Relaxed structures from a DFT study of Sn on Ga's site next to Zn on Ga's site in InGaZnO4 (P2/m)

They can include metastable forms and reference structures, such as a clean host or a free molecule. Learned potentials proposed many of the starting structures, and made any amorphous part.

A periodic cell (Ga22In24O96SnZn25, charge +1, net moment 1 μB), relaxed in HSEsol:
168
Lattice="-9.4319 3.2695 -8.5301 -1.9852 -9.8084 8.5301 -7.6937 6.5389 8.5301" pbc="T T T"
O -11.389 4.908 -5.374
O -8.545 3.265 -5.238
In -10.405 -0.028 -4.202
In -7.562 1.636 -4.241
In -10.415 3.291 -4.214
O -12.311 3.264 -3.262
O -6.562 -0.005 -3.235
O -9.464 -1.654 -3.127
O -9.482 1.633 -3.14
Zn -12.35 0.003 -1.291
Zn -6.718 0 -1.293
Ga -3.729 1.734 -1.254
Zn -12.355 3.27 -1.288
Zn -6.642 3.277 -1.296
Zn -12.354 6.547 -1.297
Ga -9.487 -1.646 -1.198
Ga -9.499 1.636 -1.209
Ga -9.485 4.908 -1.212
Ga -15.201 8.169 -1.232
O -4.713 0.099 -1.051
O -10.393 -3.278 -1.017
O -10.39 -0.006 -1.038
O -10.395 3.273 -1.034
O -7.649 -1.655 -0.904
O -13.364 1.635 -0.928
O -7.664 1.649 -0.918
O -13.36 4.909 -0.922
O -9.474 -4.892 0.923
O -9.479 -1.629 0.913
O -9.479 1.627 0.906
O -3.786 1.604 0.873
O -15.179 4.882 0.905
O -9.471 4.897 0.906
O -15.191 8.168 0.934
O -12.449 -3.241 1.036
O -3.87 -1.583 0.959
O -12.443 0.009 1.017
O -6.737 0.005 0.99
O -12.445 3.266 1.014
O -6.731 3.265 1.014
O -12.45 6.537 1.031
O -6.765 -3.274 1.063
O -0.974 0.093 1.064
Ga -7.644 -4.911 1.222
Ga -13.353 -1.612 1.23
Ga -7.648 -1.64 1.231
Sn -1.926 -1.636 1.188
Ga -13.35 1.637 1.223
Ga -7.65 1.643 1.222
Ga -13.347 4.898 1.208
Zn -10.424 -6.522 1.33
Zn -10.486 -3.264 1.308
Zn -4.809 -3.311 1.251
Zn -10.491 -0.001 1.308
Zn -10.487 3.266 1.282
Zn -16.129 6.512 1.337
Zn -4.837 0.042 1.384
O -13.354 1.631 3.148
O -7.638 1.626 3.143
O -13.377 4.901 3.131
O -7.64 4.898 3.136
O -7.651 -4.915 3.155
O -13.353 -1.626 3.156
O -7.644 -1.613 3.153
O -1.921 -1.637 3.194
O -10.521 3.251 3.24
O -10.51 6.558 3.231
O -13.36 8.172 3.154
O -10.527 -3.272 3.272
O -4.803 -3.258 3.251
O -10.528 -0.009 3.268
O -4.821 0.009 3.304
O -16.23 3.266 3.281
O -4.807 3.259 3.257
O -16.215 6.536 3.306
In -3.846 -4.906 4.244
In -6.7 -3.269 4.235
In -9.562 1.63 4.25
In -12.409 3.265 4.24
In -6.701 3.269 4.247
In -9.562 4.902 4.216
In -12.403 6.532 4.197
In -6.704 -6.536 4.261
In -9.552 -4.899 4.273
In -12.412 -3.258 4.266
In -15.264 -1.632 4.261
In -9.559 -1.634 4.272
In -3.871 -1.643 4.312
In -12.41 0.002 4.274
In -6.716 0.004 4.302
In -15.262 1.629 4.271
In -3.85 1.644 4.301
In -15.252 4.89 4.284
O -8.593 3.272 5.235
O -8.58 -6.54 5.271
O -2.885 -6.546 5.259
O -14.295 -3.26 5.267
O -8.578 -3.267 5.253
O -2.878 -3.275 5.265
O -14.296 -0.002 5.268
O -8.602 0.008 5.27
O -14.285 3.263 5.262
O -11.475 4.916 5.276
O -5.762 -8.189 5.382
O -11.467 -4.889 5.388
O -5.754 -4.896 5.366
O -11.468 -1.636 5.382
O -5.772 -1.64 5.382
O -17.179 1.622 5.385
O -11.462 1.636 5.373
O -5.767 1.645 5.383
Zn -2.905 -6.516 7.221
Zn -8.623 -3.269 7.219
Zn -14.335 -0.003 7.234
Zn -8.632 -0.005 7.239
Zn -14.332 3.245 7.226
Zn -8.603 3.223 7.176
Zn -11.475 4.811 7.211
Zn -8.604 6.563 7.176
Ga -5.754 -4.871 7.291
Ga -11.466 -1.642 7.31
Ga -5.767 -1.629 7.316
Ga -17.179 1.629 7.311
Ga -11.476 1.608 7.299
Ga -5.764 1.633 7.314
O -6.66 -6.498 7.506
O -12.381 -3.27 7.514
O -6.67 -3.26 7.508
O -18.082 -0.005 7.514
O -12.376 -0.018 7.514
O -6.671 0.002 7.49
O -6.666 3.267 7.513
O -3.906 -8.162 7.628
O -9.635 -4.9 7.611
O -3.929 -4.899 7.614
O -15.357 -1.634 7.624
O -9.634 -1.644 7.611
O -15.353 1.623 7.625
O -9.643 1.633 7.635
O -12.424 3.161 7.59
O -9.537 4.894 7.669
O -11.449 -1.64 9.444
O -5.748 -1.636 9.441
O -5.749 -4.902 9.452
O -11.438 1.603 9.513
O -8.713 -3.28 9.556
O -14.431 -0.006 9.564
O -8.702 -0.035 9.556
O -8.663 3.175 9.614
Ga -9.622 -4.906 9.739
Ga -15.336 -1.636 9.746
Ga -3.925 -8.117 9.768
Zn -6.765 -6.525 9.825
Zn -12.468 -3.27 9.798
Zn -6.759 -3.268 9.83
Ga -9.621 -1.657 9.751
Zn -12.473 -0.019 9.83
Zn -6.753 -0.013 9.848
Ga -9.621 1.562 9.784
O -9.62 -1.64 11.68
O -9.605 1.624 11.712
O -6.797 -3.27 11.798
O -12.519 -0.01 11.803
In -8.683 -3.277 12.782
In -11.532 -1.637 12.77
In -8.68 -0.015 12.813
O -10.579 -3.28 13.769
O -7.749 -4.911 13.901

A periodic cell (Ga22In24O96SnZn25), relaxed in HSEsol:
168
Lattice="-9.4319 3.2695 -8.5301 -1.9852 -9.8084 8.5301 -7.6937 6.5389 8.5301" pbc="T T T"
O -11.349 4.914 -5.35
O -8.538 3.265 -5.236
In -10.407 -0.024 -4.199
In -7.562 1.63 -4.248
In -10.408 3.291 -4.2
O -6.594 -0.007 -3.27
O -12.319 3.262 -3.276
O -9.467 -1.655 -3.132
O -9.476 1.633 -3.133
Zn -12.353 0.002 -1.304
Zn -6.634 0.003 -1.301
Zn -12.356 3.267 -1.306
Zn -6.633 3.262 -1.289
Zn -12.357 6.544 -1.3
Ga -9.477 -1.643 -1.201
Ga -9.486 1.63 -1.204
Ga -3.784 1.642 -1.227
Ga -9.481 4.906 -1.204
Ga -15.205 8.175 -1.228
O -10.394 -3.275 -1.024
O -10.393 -0.008 -1.042
O -10.394 3.27 -1.038
O -7.642 -1.638 -0.904
O -4.725 0.086 -0.94
O -13.365 1.634 -0.924
O -7.654 1.636 -0.909
O -13.361 4.904 -0.925
O -9.471 -4.89 0.926
O -9.482 -1.631 0.911
O -9.485 1.629 0.902
O -15.177 4.883 0.901
O -9.474 4.899 0.905
O -15.189 8.171 0.927
O -12.431 -3.232 1.035
O -12.441 0.011 1.022
O -3.745 1.674 0.974
O -12.444 3.266 1.011
O -6.735 3.266 1.028
O -12.45 6.538 1.013
O -6.769 -3.274 1.063
O -3.847 -1.633 1.068
O -6.773 0.003 1.061
O -0.968 0.1 1.072
Ga -7.642 -4.908 1.229
Ga -13.35 -1.611 1.228
Ga -7.649 -1.635 1.23
Sn -1.916 -1.635 1.191
Ga -13.351 1.638 1.218
Ga -7.652 1.638 1.222
Ga -13.346 4.898 1.207
Zn -10.425 -6.519 1.333
Zn -10.479 -3.261 1.315
Zn -4.811 -3.319 1.254
Zn -10.489 -0.001 1.307
Zn -4.814 0.052 1.255
Zn -10.489 3.265 1.281
Zn -16.13 6.511 1.328
O -13.354 1.634 3.145
O -13.373 4.903 3.124
O -7.648 4.905 3.141
O -13.355 8.173 3.147
O -7.648 -4.921 3.16
O -13.353 -1.626 3.158
O -7.656 -1.636 3.161
O -1.889 -1.636 3.202
O -7.654 1.646 3.151
O -10.518 3.245 3.236
O -10.517 6.56 3.234
O -10.523 -3.273 3.28
O -4.818 -3.282 3.26
O -10.527 -0.01 3.269
O -4.821 0.016 3.262
O -16.235 3.268 3.273
O -4.82 3.285 3.275
O -16.235 6.538 3.288
In -12.407 3.271 4.241
In -9.572 4.904 4.223
In -12.407 6.534 4.24
In -6.699 -6.545 4.275
In -9.547 -4.904 4.279
In -3.848 -4.906 4.256
In -12.408 -3.257 4.28
In -6.702 -3.275 4.252
In -15.266 -1.629 4.271
In -9.554 -1.636 4.277
In -3.874 -1.634 4.253
In -12.41 0.005 4.27
In -6.707 0.005 4.251
In -15.263 1.635 4.269
In -9.561 1.632 4.257
In -3.851 1.64 4.255
In -6.707 3.273 4.259
In -15.255 4.897 4.271
O -8.598 3.279 5.245
O -8.582 -6.544 5.274
O -2.883 -6.543 5.264
O -14.3 -3.266 5.265
O -8.581 -3.272 5.265
O -2.886 -3.261 5.255
O -14.296 0.002 5.267
O -8.588 0.007 5.261
O -14.29 3.265 5.256
O -11.47 4.903 5.268
O -5.756 -8.179 5.374
O -11.455 -4.889 5.399
O -5.758 -4.904 5.378
O -11.467 -1.631 5.385
O -5.767 -1.634 5.37
O -17.18 1.625 5.381
O -11.465 1.635 5.371
O -5.766 1.64 5.373
Zn -2.922 -6.534 7.23
Zn -8.621 -3.274 7.23
Zn -14.336 0.004 7.236
Zn -8.629 -0.004 7.227
Zn -8.619 3.239 7.186
Zn -14.329 3.261 7.226
Zn -11.534 4.905 7.23
Zn -8.62 6.571 7.184
Ga -5.758 -4.897 7.304
Ga -11.467 -1.637 7.313
Ga -5.765 -1.633 7.298
Ga -17.18 1.635 7.308
Ga -11.48 1.628 7.302
Ga -5.764 1.631 7.298
O -6.659 -6.525 7.513
O -12.38 -3.269 7.509
O -6.664 -3.266 7.503
O -18.087 0.003 7.515
O -12.376 -0.01 7.509
O -6.669 -0.002 7.495
O -6.667 3.267 7.506
O -3.932 -8.169 7.631
O -9.63 -4.907 7.621
O -3.927 -4.898 7.614
O -15.358 -1.63 7.617
O -9.632 -1.642 7.61
O -15.354 1.632 7.619
O -9.642 1.63 7.625
O -12.42 3.185 7.586
O -9.556 4.906 7.674
O -11.451 -1.64 9.439
O -5.749 -1.636 9.442
O -5.747 -4.89 9.451
O -11.438 1.598 9.499
O -8.715 -3.278 9.557
O -14.432 -0.002 9.555
O -8.705 -0.035 9.556
O -8.66 3.17 9.595
Ga -9.623 -4.909 9.744
Ga -15.334 -1.636 9.749
Ga -3.916 -8.102 9.782
Zn -6.762 -6.517 9.835
Zn -12.472 -3.269 9.807
Zn -6.758 -3.264 9.832
Ga -9.623 -1.655 9.753
Zn -12.473 -0.017 9.833
Zn -6.752 -0.011 9.838
Ga -9.623 1.564 9.78
O -9.628 -1.636 11.681
O -9.611 1.626 11.707
O -6.8 -3.266 11.8
O -12.515 -0.003 11.8
In -8.69 -3.272 12.784
In -11.545 -1.634 12.785
In -8.684 -0.012 12.811
O -10.58 -3.276 13.773
O -7.755 -4.9 13.908
